Relaxed surfaces of Ge2ZnSe (R3m)

Miller indices refer to the conventional cell with roughly a = 4.0 Å, c = 19.9 Å. A slab's termination, or an adsorbate's site, needn't be the most stable one. Unless it was free, the lattice is the bulk crystal's, which may come from another functional.

A (01-12) slab (10 Ge, 5 Se and 5 Zn atoms), relaxed in r2SCAN+rVV10 with the first 4 atoms held:
20
Lattice="3.9845 0 0 0 7.0035 0 0 0 27.8006" pbc="T T F"
Se 1.992 1.262 13.501
Ge 0 4.727 13.488
Zn 0 0.012 14.284
Ge 1.992 3.594 14.312
Se 1.992 3.331 6.813
Ge 0 6.874 7.361
Ge 1.992 5.562 7.703
Zn 0 2.295 7.795
Ge 1.992 5.868 10.197
Se 0 2.394 10.264
Zn 1.992 1.148 11.029
Ge 0 4.722 11.047
Se 0 0.128 16.743
Ge 1.992 3.601 16.761
Ge 0 2.449 17.58
Zn 1.992 5.9 17.562
Ge 0 2.436 20.026
Se 1.992 6.185 20.04
Zn 0 4.805 20.249
Ge 1.992 1.497 21.132

A (11-20) slab (14 Ge, 7 Se and 7 Zn atoms), relaxed in r2SCAN+rVV10:
28
Lattice="6.9014 0 0 2.3005 6.6149 0 0 0 25.8936" pbc="T T F"
Ge 4.369 0.624 6.569
Se 2.278 4.246 6.875
Zn 4.325 2.935 7.422
Ge 8.843 6.552 7.429
Zn 1.227 3.293 8.901
Ge 5.901 6.614 8.868
Ge 1.29 0.866 8.954
Se 5.817 4.139 8.973
Ge 4.656 0.811 10.931
Se 2.375 4.194 10.939
Ge 0.078 0.048 10.957
Zn 4.669 3.237 10.966
Ge 1.256 0.843 12.947
Zn 1.25 3.268 12.947
Se 5.829 4.141 12.947
Ge 5.842 6.606 12.947
Ge 0.078 0.048 14.937
Zn 4.669 3.237 14.927
Ge 4.656 0.811 14.962
Se 2.375 4.194 14.954
Ge 1.29 0.866 16.94
Se 5.817 4.139 16.92
Zn 1.227 3.293 16.992
Ge 5.901 6.614 17.025
Zn 4.325 2.935 18.471
Ge 8.843 6.552 18.465
Se 2.278 4.246 19.019
Ge 4.369 0.624 19.325

A (01-18) slab (14 Ge, 7 Se and 7 Zn atoms), relaxed in r2SCAN+rVV10 with the first 12 atoms held:
28
Lattice="3.9845 0 0 0 11.3328 0 0 0 26.1029" pbc="T T F"
Zn 0 0.133 10.998
Ge 1.992 7.249 11.045
Se 1.992 1.605 11.076
Ge 0 5.849 11.067
Zn 1.992 8.664 13.012
Ge 1.992 3.047 13.081
Ge 0 4.448 13.059
Se 0 10.136 13.09
Zn 0 5.862 15.027
Ge 0 0.245 15.095
Ge 1.992 1.646 15.074
Se 1.992 7.334 15.105
Ge 1.992 1.756 6.613
Se 1.992 7.324 6.943
Ge 0 0.575 7.401
Zn 0 6.166 7.58
Zn 1.992 2.794 8.843
Ge 1.992 8.687 9.047
Ge 0 10.086 9
Se 0 4.335 9.103
Se 0 4.45 17.089
Ge 1.992 8.802 17.133
Ge 0 10.213 17.127
Zn 1.992 2.896 17.164
Ge 0 6.34 18.537
Zn 0 0.694 18.729
Ge 1.992 7.498 19.318
Se 1.992 1.89 19.366

A (01-15) slab (12 Ge, 6 Se and 6 Zn atoms), relaxed in r2SCAN+rVV10 with the first 8 atoms held:
24
Lattice="3.9845 0 0 1.9923 8.7654 0 0 0 28.5502" pbc="T T F"
Ge 3.985 1.06 12.178
Ge 3.985 8.467 12.521
Se 1.992 4.34 13.505
Zn 3.985 2.889 13.768
Ge 3.985 7.561 14.782
Ge 1.992 6.203 15.125
Se 3.985 2.076 16.109
Zn 1.992 0.624 16.372
Ge 1.992 4.097 7.198
Ge 3.985 5.414 7.586
Se 3.985 0.214 8.118
Zn 3.985 7.695 8.64
Ge 1.992 3.316 9.585
Ge 3.985 1.908 9.875
Se 3.985 6.601 10.886
Zn 1.992 5.141 11.17
Ge 1.992 5.353 17.433
Ge 3.985 3.947 17.7
Se 3.985 8.636 18.706
Zn 1.992 7.159 19.113
Ge 3.985 3.127 20.048
Ge 1.992 1.764 20.288
Zn 3.985 5.311 21.121
Se 1.992 6.614 21.476

A (11-26) slab (14 Ge, 7 Se and 7 Zn atoms), relaxed in r2SCAN+rVV10 with the first 12 atoms held:
28
Lattice="6.9014 0 0 2.3005 7.7222 0 0 0 24.6556" pbc="T T F"
Ge 5.751 2.574 10.427
Zn 6.901 6.363 10.383
Ge 3.451 3.259 10.84
Se 4.601 7.153 10.859
Ge 2.3 1.546 12.133
Zn 3.451 5.335 12.09
Ge 6.901 2.231 12.546
Se 8.052 6.125 12.566
Ge 5.751 0.518 13.84
Zn 6.901 4.307 13.796
Ge 3.451 1.203 14.253
Se 4.601 5.097 14.272
Ge 5.98 5.144 7.017
Se 2.17 1.493 7.234
Zn 6.165 7.531 7.547
Ge 3.743 5.255 7.792
Zn 3.32 7.501 8.57
Ge 2.33 3.453 8.671
Se 5.667 0.485 9.142
Ge 6.948 4.28 9.129
Zn 3.658 3.249 15.587
Ge 4.672 7.131 15.642
Ge 6.884 0.16 16.02
Se 1.269 4.06 15.955
Zn 6.538 2.431 16.797
Ge 7.556 6.224 16.82
Se 4.763 3.693 17.76
Ge 5.368 6.129 17.943

A (0001) slab (16 Ge, 8 Se and 8 Zn atoms), relaxed in r2SCAN+rVV10 with the first 8 atoms held:
32
Lattice="3.9845 0 0 0 13.8029 0 0 0 28.0925" pbc="T T F"
Zn 0 2.3 13.585
Zn 1.992 5.751 13.585
Zn 0 9.202 13.585
Zn 1.992 12.653 13.585
Se 0 0 14.508
Se 1.992 3.451 14.508
Se 0 6.901 14.508
Se 1.992 10.352 14.508
Zn 0 13.708 7.736
Se 1.992 1.308 7.847
Se 0 11.378 7.837
Ge 0 11.579 10.185
Ge 1.992 1.125 10.295
Ge 0 4.567 10.522
Ge 1.992 8.109 10.562
Ge 0 2.252 11.148
Ge 1.992 5.767 11.097
Ge 0 9.311 11.103
Ge 1.992 12.645 11.164
Ge 1.992 3.487 17.035
Ge 0 6.877 16.995
Ge 0 13.792 17.04
Ge 1.992 10.514 17.073
Ge 1.992 8.136 17.662
Ge 1.992 1.174 17.8
Ge 0 4.611 17.93
Ge 0 11.551 18.056
Zn 1.992 7.153 19.808
Zn 1.992 1.733 20.162
Zn 0 4.548 20.491
Se 0 2.264 21.356
Se 1.992 5.663 21.505
